Relaxed structures from a DFT study of interstitial O near the interface of SiO2 on Si(001) under 1.5% biaxial compression

They can include metastable forms and reference structures, such as a clean host or a free molecule. Learned potentials proposed many of the starting structures, and made any amorphous part.

A periodic cell (H6O70Si133, charge -2), relaxed in r2SCAN:
209
Lattice="10.7253 0 0 0 10.7253 0 0.5164 0.1638 30.357" pbc="T T T"
O 8.188 2.711 0.24
O 2.767 8.076 0.177
Si 4.273 4.068 0.631
Si 1.58 7.027 0.589
Si 1.223 1.266 0.661
Si 7.078 1.598 0.715
Si 7.278 7.258 0.717
Si 8.945 8.983 0.666
Si 3.947 9.112 0.654
Si 9.313 3.765 0.798
Si 2.82 0.066 1.9
Si 2.73 5.362 1.864
Si 8.192 5.471 1.955
Si 5.489 8.031 2.038
Si 0.045 8.142 1.952
Si 8.116 10.7 2.042
Si 5.559 2.772 2.068
Si 0.042 2.597 2.172
Si 4.153 1.382 3.336
Si 1.45 4.044 3.349
Si 4.119 6.638 3.326
Si 1.44 9.471 3.315
Si 6.876 4.132 3.407
Si 9.556 6.727 3.384
Si 6.734 9.435 3.435
Si 9.448 1.254 3.493
Si 2.805 2.712 4.724
Si 2.788 8.063 4.658
Si 8.153 8.068 4.73
Si 5.435 0.059 4.795
Si 8.156 2.714 4.774
Si 0.141 5.378 4.765
Si 5.466 5.385 4.776
Si 0.134 10.709 4.814
Si 1.464 1.374 6.13
Si 4.142 4.032 6.138
Si 9.522 4.032 6.14
Si 1.486 6.74 6.109
Si 6.816 6.743 6.133
Si 4.097 9.392 6.109
Si 6.804 1.391 6.153
Si 9.493 9.374 6.152
Si 0.128 2.698 7.525
Si 5.476 2.714 7.532
Si 2.815 5.397 7.503
Si 8.163 5.378 7.492
Si 10.85 8.042 7.505
Si 5.465 8.084 7.501
Si 2.783 10.74 7.502
Si 8.162 10.755 7.505
Si 4.129 1.362 8.871
Si 9.502 1.358 8.907
Si 1.481 4.041 8.881
Si 6.837 4.049 8.897
Si 4.153 6.732 8.902
Si 9.519 6.698 8.874
Si 1.447 9.398 8.886
Si 6.806 9.427 8.882
Si 8.16 8.049 10.211
Si 5.465 0.057 10.255
Si 2.824 2.708 10.265
Si 8.165 2.706 10.291
Si 5.507 5.39 10.274
Si 10.86 5.359 10.254
Si 2.797 8.076 10.272
Si 10.846 10.733 10.276
Si 1.489 1.355 11.631
Si 1.481 6.682 11.633
Si 6.861 6.728 11.643
Si 9.474 9.37 11.607
Si 4.133 9.454 11.636
Si 6.774 1.394 11.665
Si 4.18 4.041 11.655
Si 9.536 4.039 11.661
Si 5.506 8.113 12.949
Si 10.894 2.686 13.006
Si 2.869 5.384 13.031
Si 8.201 5.385 13.044
Si 10.791 7.978 12.954
Si 8.093 10.696 12.951
Si 5.482 2.749 13.121
Si 2.812 10.779 13.065
Si 9.456 1.309 14.239
Si 1.414 9.31 14.258
Si 1.549 4.006 14.39
Si 4.235 6.798 14.357
Si 6.793 9.392 14.414
Si 4.141 1.394 14.521
Si 6.871 4.118 14.491
Si 9.521 6.702 14.473
Si 10.739 10.598 15.561
Si 8.245 2.655 15.712
Si 2.788 8.083 15.664
Si 10.938 5.331 15.758
Si 5.711 5.702 15.823
Si 8.155 8.079 15.81
Si 5.491 10.743 15.842
Si 3.017 2.929 15.924
O 1.089 0.868 16.296
Si 9.97 3.603 16.967
Si 4.187 4.563 17.041
Si 1.78 6.503 17.049
Si 7.139 1.144 17.114
Si 3.93 9.508 17.089
Si 9.293 9.614 17.097
O 2.344 2.583 17.438
Si 0.832 1.975 17.457
Si 6.832 7.05 17.451
O 2.989 5.545 17.584
O 8.232 10.755 17.612
H 3.006 10.453 17.772
O 4.944 3.96 18.338
H 9.596 3.986 18.334
O 6.621 1.938 18.433
O 1.128 7.174 18.37
O 9.861 8.887 18.444
Si 5.303 8.441 18.608
O 11.034 1.211 18.775
O 7.496 4.372 19.029
Si 6.23 3.359 19.101
O 9.486 6.322 19.096
Si 10.514 7.581 19.167
Si 7.912 5.928 19.31
O 5.911 9.727 19.438
O 4.715 7.401 19.728
Si 10.777 1.218 20.384
O 5.812 3.149 20.619
O 10.937 7.976 20.662
O 9.203 1.16 20.775
O 4.6 0.856 20.941
O 0.691 2.586 20.911
O 7.647 6.207 20.878
Si 5.569 10.295 20.942
O 0.75 10.593 20.947
O 3.244 3.031 21.233
Si 4.505 7.56 21.351
Si 4.685 2.38 21.495
Si 10.831 9.268 21.645
O 6.947 10.74 21.609
O 2.999 7.112 21.678
O 4.788 9.11 21.707
O 1.5 4.914 21.79
Si 8.498 0.232 21.937
Si 1.775 3.31 21.864
O 9.247 9.52 21.864
O 5.51 6.63 22.173
Si 6.992 6.032 22.377
Si 2.37 5.981 22.654
O 6.914 4.49 22.845
O 5.173 2.504 23.021
O 0.871 9.028 23.02
O 1.585 2.669 23.327
O 8.682 0.89 23.371
O 3.532 5.121 23.363
O 7.803 6.865 23.467
O 1.525 6.656 23.827
Si 6.174 3.47 23.885
H 2.004 3.079 24.093
Si 0.791 8.018 24.293
O 10.018 7.588 24.569
O 7.224 2.574 24.678
Si 7.947 1.119 24.826
Si 3.962 5.161 24.944
Si 8.502 7.199 24.907
O 5.344 4.315 24.98
O 6.947 10.683 25.187
O 4.147 6.657 25.423
O 2.767 4.254 25.612
O 7.865 8.455 25.61
O 1.443 8.709 25.562
O 5.038 9.004 25.641
O 8.547 5.805 25.775
O 9.19 1.381 25.85
Si 6.552 9.301 26.238
H 2.85 10.655 26.338
O 0.7 2.778 26.373
Si 4.672 7.644 26.721
Si 2.256 9.398 26.793
Si 9.975 2.263 26.927
Si 1.957 3.667 26.87
O 9.151 3.624 27.29
Si 8.7 5.198 27.263
O 6.171 7.968 27.332
O 3.285 8.326 27.408
O 6.85 10.325 27.586
O 2.914 2.707 27.731
O 1.473 4.899 27.786
O 4.635 6.16 27.763
O 5.424 3.663 27.901
O 1.117 9.821 27.919
O 7.326 5.364 28.062
O 9.853 6.051 28.076
O 10.257 1.272 28.208
O 4.789 1.113 28.36
Si 5.748 5.212 28.358
Si 4.336 2.64 28.475
Si 6.027 0.163 28.799
Si 11.187 5.553 28.834
Si 10.839 10.628 28.867
O 9.684 9.621 29.456
O 1.248 6.723 29.634
O 6.991 1.085 29.745
H 7.424 7.175 29.665
O 5.343 9.764 29.76
O 10.753 4.427 29.922
H 2.098 2.358 29.955
O 4.131 3.07 30.048
O 5.652 5.217 30.028
O 0.836 0.28 30.29

A periodic cell (H6O70Si133), relaxed in HSE06:
209
Lattice="10.7253 0 0 0 10.7253 0 0.5164 0.1638 30.357" pbc="T T T"
O 2.787 8.055 0.187
O 8.194 2.674 0.282
Si 1.266 1.26 0.742
Si 4.337 4.025 0.659
Si 1.642 6.976 0.653
Si 3.895 9.171 0.664
Si 7.148 1.528 0.824
Si 7.338 7.243 0.823
Si 9.011 8.939 0.803
Si 9.315 3.714 0.884
Si 2.778 5.305 1.895
Si 2.798 0.033 2.007
Si 8.213 5.428 2.03
Si 0.103 8.072 2.028
Si 5.497 8.075 2.002
Si 5.591 2.719 2.105
Si 0.047 2.551 2.237
Si 8.187 10.669 2.153
Si 4.156 6.643 3.314
Si 4.165 1.359 3.387
Si 1.47 4.013 3.381
Si 9.579 6.684 3.445
Si 1.447 9.424 3.398
Si 6.886 4.094 3.454
Si 6.739 9.414 3.47
Si 9.486 1.23 3.591
Si 2.816 8.022 4.691
Si 5.45 0.037 4.832
Si 2.819 2.693 4.76
Si 8.167 2.69 4.825
Si 0.168 5.342 4.806
Si 5.479 5.383 4.783
Si 8.16 8.042 4.755
Si 0.156 10.671 4.886
Si 4.152 4.031 6.148
Si 1.504 6.713 6.136
Si 4.111 9.366 6.131
Si 1.486 1.354 6.166
Si 6.812 1.37 6.186
Si 9.537 4.009 6.171
Si 6.828 6.72 6.15
Si 9.488 9.346 6.185
Si 0.139 2.672 7.545
Si 5.482 2.709 7.538
Si 2.826 5.378 7.524
Si 8.173 5.36 7.501
Si 0.134 8.019 7.516
Si 5.478 8.061 7.512
Si 2.798 10.715 7.518
Si 8.167 10.736 7.529
Si 9.507 1.342 8.918
Si 4.135 1.351 8.867
Si 1.486 4.023 8.886
Si 6.841 4.041 8.899
Si 4.159 6.721 8.91
Si 9.523 6.679 8.874
Si 1.448 9.384 8.889
Si 6.806 9.409 8.888
Si 10.861 5.343 10.243
Si 8.165 8.033 10.199
Si 5.464 10.77 10.242
Si 2.827 2.689 10.256
Si 8.166 2.701 10.283
Si 5.51 5.379 10.272
Si 2.797 8.065 10.267
Si 10.852 10.72 10.275
Si 1.493 1.347 11.621
Si 6.765 1.393 11.635
Si 4.172 4.029 11.636
Si 9.538 4.031 11.647
Si 1.473 6.672 11.612
Si 6.862 6.725 11.626
Si 9.472 9.357 11.586
Si 4.123 9.454 11.619
Si 10.789 7.971 12.928
Si 5.5 8.114 12.915
Si 8.087 10.699 12.898
Si 10.899 2.682 12.986
Si 2.847 5.368 12.998
Si 8.201 5.383 13.013
Si 5.465 2.73 13.09
Si 2.809 10.775 13.053
Si 9.454 1.295 14.185
Si 1.406 9.306 14.232
Si 4.21 6.79 14.29
Si 1.536 4.005 14.379
Si 6.864 4.097 14.425
Si 9.515 6.702 14.437
Si 6.772 9.429 14.355
Si 4.126 1.395 14.508
Si 10.726 10.598 15.522
Si 8.242 2.644 15.635
Si 2.788 8.073 15.615
Si 10.922 5.339 15.736
Si 5.664 5.658 15.72
Si 8.144 8.126 15.711
Si 5.489 10.758 15.822
Si 2.995 2.921 15.918
O 1.062 0.88 16.257
Si 9.933 3.603 16.913
Si 4.174 4.558 17.018
Si 1.782 6.507 17.007
Si 3.922 9.503 17.037
Si 9.265 9.63 17.049
Si 7.145 1.177 17.075
Si 6.77 7.068 17.25
Si 0.798 1.981 17.415
O 2.31 2.579 17.425
O 2.984 5.55 17.552
O 8.217 10.773 17.583
H 2.994 10.433 17.731
O 4.953 4.01 18.332
H 9.467 3.954 18.261
O 1.145 7.208 18.323
O 6.677 2.027 18.382
O 9.83 8.874 18.383
Si 5.258 8.396 18.553
O 10.995 1.202 18.729
Si 7.904 6.029 19.011
O 9.514 6.284 18.973
Si 6.228 3.404 19.097
Si 10.503 7.572 19.08
O 7.449 4.476 19.161
O 5.883 9.659 19.412
O 4.606 7.387 19.677
Si 10.748 1.205 20.323
O 7.4 6.89 20.349
O 5.775 3.075 20.595
O 10.888 7.958 20.597
O 9.177 1.17 20.746
O 4.55 0.753 20.931
O 0.672 2.559 20.867
Si 5.556 10.216 20.903
O 0.701 10.577 20.91
O 3.222 2.955 21.28
Si 4.507 7.483 21.296
Si 4.662 2.283 21.45
O 8.038 6.244 21.477
Si 10.767 9.247 21.561
O 6.906 10.744 21.582
O 2.999 7.102 21.731
O 4.872 9.002 21.729
Si 1.737 3.261 21.837
O 1.503 4.871 21.755
O 9.191 9.512 21.809
Si 8.461 0.223 21.858
O 5.48 6.47 22.089
Si 2.294 5.967 22.632
Si 6.896 5.993 22.657
O 5.17 2.38 22.985
O 6.891 4.426 23.039
O 0.755 8.997 22.978
O 8.635 0.857 23.328
O 1.476 2.648 23.306
O 3.439 5.147 23.428
O 1.346 6.605 23.764
Si 6.09 3.327 23.918
O 7.305 6.844 23.968
H 1.839 3.073 24.086
Si 0.585 7.957 24.195
O 9.764 7.604 24.418
Si 8.006 1.084 24.788
O 7.092 2.407 24.767
O 5.187 4.114 25
Si 3.831 4.97 24.972
Si 8.425 7.076 25.107
O 7.123 10.521 25.232
O 1.186 8.574 25.543
O 2.619 4.112 25.62
O 4.028 6.402 25.666
O 9.214 1.331 25.826
O 8.687 5.665 25.859
O 5.371 8.664 26.087
O 7.918 8.182 26.175
H 2.721 10.483 26.151
Si 6.818 9.36 26.314
O 0.711 2.602 26.529
Si 2.025 9.318 26.704
Si 4.437 7.519 26.756
Si 9.954 2.14 26.997
Si 1.983 3.481 26.958
O 3.103 8.248 27.295
O 9.139 3.493 27.359
Si 8.831 5.082 27.355
O 3.065 2.525 27.67
O 5.185 4.1 27.777
O 6.866 10.018 27.792
O 5.233 6.757 27.946
O 1.019 9.796 27.873
O 1.63 4.691 27.954
O 5.326 1.409 28.085
O 10.03 5.909 28.08
O 7.464 5.338 28.157
O 10.103 1.131 28.252
Si 4.497 2.757 28.368
Si 5.896 5.384 28.477
Si 6.081 0.206 28.862
Si 0.587 5.424 28.937
Si 10.82 10.572 28.937
O 9.748 9.541 29.577
O 1.364 6.628 29.667
H 7.577 7.17 29.748
O 5.021 10.013 29.665
O 7.114 0.888 29.88
O 4.347 3.035 29.956
O 10.783 4.355 30.012
H 2.297 2.398 30.139
O 5.677 5.271 30.083
O 0.949 0.324 30.217

A periodic cell (H6O70Si133, charge -1, net moment 1 μB), relaxed in HSE06:
209
Lattice="10.7253 0 0 0 10.7253 0 0.5164 0.1638 30.357" pbc="T T T"
O 2.797 8.052 0.194
O 8.192 2.664 0.266
Si 3.95 9.139 0.628
Si 1.254 1.288 0.689
Si 4.404 3.996 0.719
Si 1.639 6.991 0.658
Si 7.14 1.505 0.766
Si 9.317 3.726 0.81
Si 7.348 7.258 0.822
Si 9.011 8.971 0.791
Si 2.811 0.034 1.93
Si 2.81 5.317 1.882
Si 8.228 5.429 2.001
Si 0.111 8.098 2.026
Si 5.51 8.066 2.027
Si 5.626 2.673 2.143
Si 8.179 10.679 2.148
Si 0.049 2.578 2.197
Si 4.166 6.641 3.33
Si 4.158 1.331 3.377
Si 1.487 4.019 3.357
Si 6.915 4.091 3.45
Si 9.585 6.689 3.427
Si 1.475 9.445 3.373
Si 6.748 9.418 3.478
Si 9.493 1.255 3.565
Si 2.824 2.688 4.745
Si 2.825 8.034 4.689
Si 5.447 0.029 4.837
Si 8.188 2.699 4.832
Si 0.183 5.348 4.789
Si 5.498 5.373 4.783
Si 8.172 8.039 4.753
Si 0.171 10.69 4.859
Si 4.163 4.022 6.141
Si 1.513 6.717 6.129
Si 4.12 9.361 6.145
Si 1.496 1.358 6.163
Si 6.819 1.371 6.179
Si 9.56 4.016 6.174
Si 6.841 6.716 6.155
Si 9.509 9.353 6.168
Si 5.491 2.704 7.539
Si 2.838 5.376 7.516
Si 8.191 5.359 7.51
Si 0.143 8.022 7.512
Si 5.49 8.055 7.523
Si 2.807 10.718 7.524
Si 8.179 10.733 7.52
Si 0.155 2.675 7.551
Si 9.517 1.338 8.916
Si 4.147 1.35 8.878
Si 1.502 4.025 8.894
Si 6.854 4.031 8.902
Si 4.168 6.711 8.915
Si 9.537 6.685 8.884
Si 1.458 9.38 8.892
Si 6.824 9.408 8.894
Si 8.175 8.032 10.217
Si 2.841 2.69 10.27
Si 8.176 2.687 10.291
Si 10.876 5.345 10.254
Si 5.524 5.37 10.276
Si 2.807 8.059 10.273
Si 10.858 10.713 10.278
Si 5.481 10.768 10.254
Si 1.499 1.339 11.624
Si 9.543 4.028 11.65
Si 1.489 6.671 11.633
Si 6.869 6.714 11.64
Si 4.139 9.443 11.624
Si 9.484 9.355 11.607
Si 6.786 1.379 11.663
Si 4.194 4.026 11.652
Si 5.505 8.099 12.933
Si 8.096 10.676 12.942
Si 10.898 2.673 12.984
Si 2.879 5.375 13.017
Si 8.207 5.371 13.031
Si 10.795 7.964 12.951
Si 5.492 2.734 13.111
Si 2.819 10.763 13.051
Si 9.457 1.303 14.211
Si 1.421 9.3 14.245
Si 4.232 6.794 14.345
Si 1.548 3.999 14.356
Si 6.785 9.374 14.397
Si 4.149 1.376 14.498
Si 6.873 4.112 14.474
Si 9.512 6.694 14.46
Si 10.738 10.595 15.526
Si 8.246 2.645 15.679
Si 10.941 5.325 15.72
Si 2.786 8.073 15.658
Si 5.712 5.7 15.8
Si 8.13 8.059 15.799
Si 5.49 10.724 15.823
Si 3.025 2.927 15.87
O 1.087 0.865 16.256
Si 9.968 3.604 16.92
Si 4.181 4.558 16.998
Si 1.771 6.486 17.03
Si 9.283 9.604 17.049
Si 7.141 1.133 17.076
Si 3.929 9.499 17.08
Si 0.846 1.992 17.395
O 2.357 2.585 17.38
Si 6.802 7.038 17.455
O 2.986 5.533 17.551
O 8.232 10.745 17.573
H 3.006 10.451 17.749
O 4.942 3.951 18.29
H 9.582 3.995 18.283
O 6.609 1.924 18.388
O 1.103 7.123 18.361
O 9.861 8.863 18.38
Si 5.261 8.419 18.629
O 0.357 1.251 18.731
O 7.475 4.343 19.044
Si 6.205 3.332 19.065
O 9.452 6.319 19.11
Si 10.489 7.569 19.131
Si 7.883 5.903 19.296
O 5.873 9.699 19.464
O 4.645 7.407 19.767
Si 10.743 1.274 20.309
O 9.145 1.203 20.585
O 5.735 3.088 20.566
O 10.896 8.019 20.618
O 4.492 0.807 20.935
O 0.609 2.638 20.899
O 7.592 6.187 20.863
Si 5.522 10.292 20.947
O 0.683 10.652 20.917
O 3.171 3.029 21.23
Si 4.602 2.343 21.444
Si 4.476 7.553 21.389
O 6.88 0.132 21.578
Si 10.733 9.326 21.562
O 9.144 9.585 21.727
Si 8.453 0.324 21.777
O 1.47 4.944 21.799
O 2.961 7.173 21.781
O 4.832 9.084 21.765
Si 1.707 3.333 21.851
O 5.461 6.574 22.195
Si 6.955 5.98 22.35
Si 2.24 6.049 22.696
O 6.898 4.432 22.815
O 5.095 2.488 22.969
O 0.693 9.095 22.981
O 8.756 1.062 23.16
O 1.498 2.697 23.313
O 7.788 6.793 23.45
O 3.387 5.242 23.489
Si 6.134 3.4 23.819
O 1.254 6.707 23.779
H 1.939 3.058 24.086
Si 0.595 8.109 24.251
O 7.131 2.45 24.628
Si 8.178 1.207 24.673
O 9.808 7.857 24.679
O 5.314 4.272 24.909
Si 8.373 7.173 24.918
Si 3.904 5.035 24.996
O 5.411 10.176 25.006
O 7.648 10.552 25.21
O 1.388 8.784 25.455
O 9.413 1.677 25.596
O 2.768 4.085 25.661
O 7.411 8.133 25.727
O 8.626 5.785 25.758
O 4.045 6.42 25.768
Si 6.536 9.525 26.043
O 0.751 2.766 26.622
H 2.95 10.42 26.556
O 5.218 8.636 26.693
Si 2.051 9.299 26.83
Si 9.965 2.305 26.943
Si 2.046 3.602 27.012
Si 4.285 7.429 27.024
O 9.107 3.632 27.328
Si 8.791 5.224 27.257
O 2.837 8.025 27.475
O 6.91 10.173 27.571
O 3.04 2.637 27.815
O 0.884 9.806 27.837
O 5.362 3.94 27.854
O 1.676 4.876 27.926
O 10.014 6.016 28.006
O 10.014 1.202 28.143
O 7.431 5.52 28.074
O 5.16 1.29 28.178
O 4.92 6.515 28.215
Si 4.505 2.709 28.456
Si 5.916 5.304 28.542
Si 6.123 10.858 28.763
Si 0.549 5.511 28.883
Si 10.725 10.658 28.864
O 9.676 9.647 29.587
O 5.194 9.846 29.646
O 1.263 6.677 29.735
O 7.109 0.886 29.82
H 7.564 7.199 29.752
O 10.73 4.379 29.903
O 4.362 3.022 30.044
O 0.894 0.434 30.122
H 2.301 2.471 30.149
O 5.882 5.131 30.167

A periodic cell (H6O70Si133, charge -2), relaxed in HSE06:
209
Lattice="10.7253 0 0 0 10.7253 0 0.5164 0.1638 30.357" pbc="T T T"
O 2.798 8.052 0.198
O 8.184 2.666 0.282
Si 4.349 3.965 0.617
Si 1.26 1.242 0.722
Si 1.67 6.957 0.662
Si 3.916 9.159 0.665
Si 7.158 1.493 0.807
Si 7.326 7.231 0.827
Si 9.027 8.899 0.8
Si 9.289 3.701 0.924
Si 2.797 5.271 1.872
Si 2.795 0.027 1.993
Si 8.178 5.417 2.047
Si 0.107 8.039 2.033
Si 5.493 8.065 2.018
Si 5.578 2.672 2.088
Si 8.197 10.645 2.138
Si 10.759 2.521 2.237
Si 4.134 6.633 3.31
Si 4.14 1.353 3.389
Si 1.453 4.01 3.36
Si 6.837 4.081 3.446
Si 9.551 6.681 3.449
Si 1.429 9.425 3.388
Si 6.729 9.424 3.466
Si 9.46 1.221 3.595
Si 2.787 8.022 4.684
Si 5.428 0.041 4.829
Si 2.791 2.7 4.753
Si 8.133 2.692 4.817
Si 0.146 5.339 4.796
Si 5.443 5.38 4.784
Si 8.138 8.053 4.754
Si 0.131 10.669 4.885
Si 1.461 6.728 6.132
Si 6.785 6.74 6.135
Si 4.074 9.378 6.121
Si 1.445 1.374 6.156
Si 6.77 1.389 6.187
Si 4.104 4.047 6.152
Si 9.496 4.024 6.159
Si 9.451 9.364 6.19
Si 5.436 2.731 7.54
Si 10.818 2.695 7.536
Si 2.778 5.401 7.527
Si 8.127 5.388 7.481
Si 10.813 8.036 7.518
Si 5.436 8.081 7.505
Si 2.756 10.737 7.503
Si 8.123 10.76 7.532
Si 4.072 1.382 8.861
Si 9.452 1.384 8.916
Si 1.42 4.059 8.887
Si 6.786 4.09 8.886
Si 9.45 6.714 8.869
Si 4.105 6.759 8.906
Si 1.397 9.42 8.877
Si 6.747 9.443 8.887
Si 5.396 0.081 10.239
Si 10.781 5.383 10.236
Si 8.096 8.072 10.208
Si 2.762 2.725 10.253
Si 8.108 2.759 10.269
Si 5.454 5.425 10.269
Si 2.745 8.112 10.26
Si 10.799 10.761 10.264
Si 1.425 1.389 11.625
Si 6.686 1.467 11.6
Si 4.096 4.082 11.622
Si 1.385 6.734 11.579
Si 6.776 6.784 11.644
Si 9.405 9.42 11.575
Si 4.054 9.502 11.633
Si 9.461 4.086 11.659
Si 10.727 8.043 12.916
Si 7.998 10.776 12.853
Si 10.822 2.723 12.986
Si 2.747 5.431 12.954
Si 8.119 5.446 13.027
Si 5.405 8.169 12.954
Si 2.738 0.104 13.073
Si 5.394 2.793 13.075
Si 9.345 1.357 14.175
Si 4.066 6.828 14.29
Si 1.32 9.373 14.26
Si 6.713 9.527 14.337
Si 1.463 4.068 14.356
Si 6.74 4.184 14.428
Si 9.428 6.812 14.42
Si 4.058 1.475 14.514
Si 10.606 10.665 15.53
Si 8.149 2.742 15.618
Si 10.83 5.409 15.679
Si 5.582 5.789 15.705
Si 2.688 8.135 15.657
Si 8.018 8.191 15.695
Si 5.427 0.117 15.821
Si 2.942 3.032 15.92
O 0.907 1.022 16.208
Si 9.804 3.743 16.92
Si 4.118 4.68 17.047
Si 1.637 6.549 17.031
Si 3.946 9.501 17.039
Si 7.071 1.298 17.092
Si 9.141 9.687 17.056
Si 6.891 6.926 17.225
Si 0.687 2.103 17.396
O 2.21 2.672 17.392
O 8.155 0.169 17.579
O 2.857 5.605 17.553
H 3.008 10.425 17.743
H 9.271 4.212 18.212
O 0.83 7.085 18.329
O 6.668 2.218 18.376
O 4.873 4.12 18.376
Si 5.369 8.32 18.45
O 9.713 8.95 18.398
O 10.959 1.285 18.717
Si 6.134 3.522 19.188
Si 10.332 7.673 19.19
O 5.899 9.694 19.255
O 7.277 4.635 19.448
O 9.226 6.536 19.469
O 4.503 7.439 19.52
Si 7.834 6.02 20.143
Si 10.778 1.392 20.314
O 6.746 7.185 20.276
O 5.61 3.012 20.619
O 10.977 8.204 20.582
O 0.695 2.789 20.74
O 9.228 1.381 20.782
Si 5.668 10.145 20.796
O 4.537 0.588 20.969
O 0.755 10.814 20.987
Si 5.112 7.308 21.089
O 6.976 0.18 21.353
Si 4.626 2.109 21.515
O 3.157 2.733 21.511
O 1.776 5.011 21.563
Si 10.83 9.453 21.579
O 8.227 5.597 21.681
O 3.505 7.074 21.676
O 5.326 8.848 21.672
Si 8.47 0.387 21.81
Si 1.727 3.409 21.804
O 9.248 9.699 21.82
O 5.677 6.18 22.209
Si 2.614 6.062 22.474
Si 7.075 5.693 22.805
O 5.223 2.167 23.03
O 0.767 9.157 23.015
O 8.509 0.995 23.311
O 1.151 2.999 23.262
O 6.919 4.213 23.442
O 3.487 5.059 23.424
O 1.606 6.763 23.549
H 1.518 3.414 24.045
O 7.519 6.723 23.99
Si 5.991 3.091 24.1
Si 0.759 7.989 24.119
O 9.989 7.498 24.468
Si 7.998 1.002 24.825
O 6.901 2.152 25.048
Si 3.784 4.885 24.968
O 4.95 3.798 25.115
Si 8.627 6.967 25.113
O 7.323 10.309 25.218
O 1.372 8.576 25.49
O 2.448 4.247 25.645
O 4.148 6.285 25.674
O 9.257 1.31 25.796
O 8.863 5.542 25.863
O 5.52 8.523 26.091
O 8.087 8.032 26.229
Si 6.972 9.201 26.326
H 2.861 10.467 26.267
O 0.762 2.521 26.579
Si 4.542 7.413 26.745
Si 2.151 9.264 26.711
Si 9.993 2.063 26.998
Si 2.012 3.448 26.965
O 3.223 8.174 27.285
O 9.203 3.41 27.431
Si 8.938 5.008 27.37
O 3.197 2.514 27.524
O 5.383 4.005 27.779
O 6.947 9.921 27.79
O 1.102 9.69 27.879
O 5.306 6.666 27.971
O 5.372 1.316 28.066
O 1.706 4.537 28.11
O 10.142 5.843 28.075
O 10.129 1.008 28.219
O 7.586 5.328 28.179
Si 4.589 2.7 28.304
Si 6.015 5.315 28.487
Si 6.145 10.849 28.835
Si 10.878 10.477 28.913
Si 0.653 5.37 28.987
O 9.804 9.457 29.57
O 1.421 6.608 29.664
O 5.081 9.953 29.661
H 7.551 7.177 29.753
O 7.162 0.84 29.855
O 4.353 3 29.887
H 2.28 2.392 30.12
O 10.786 4.383 30.101
O 5.759 5.193 30.09
O 0.987 0.279 30.192
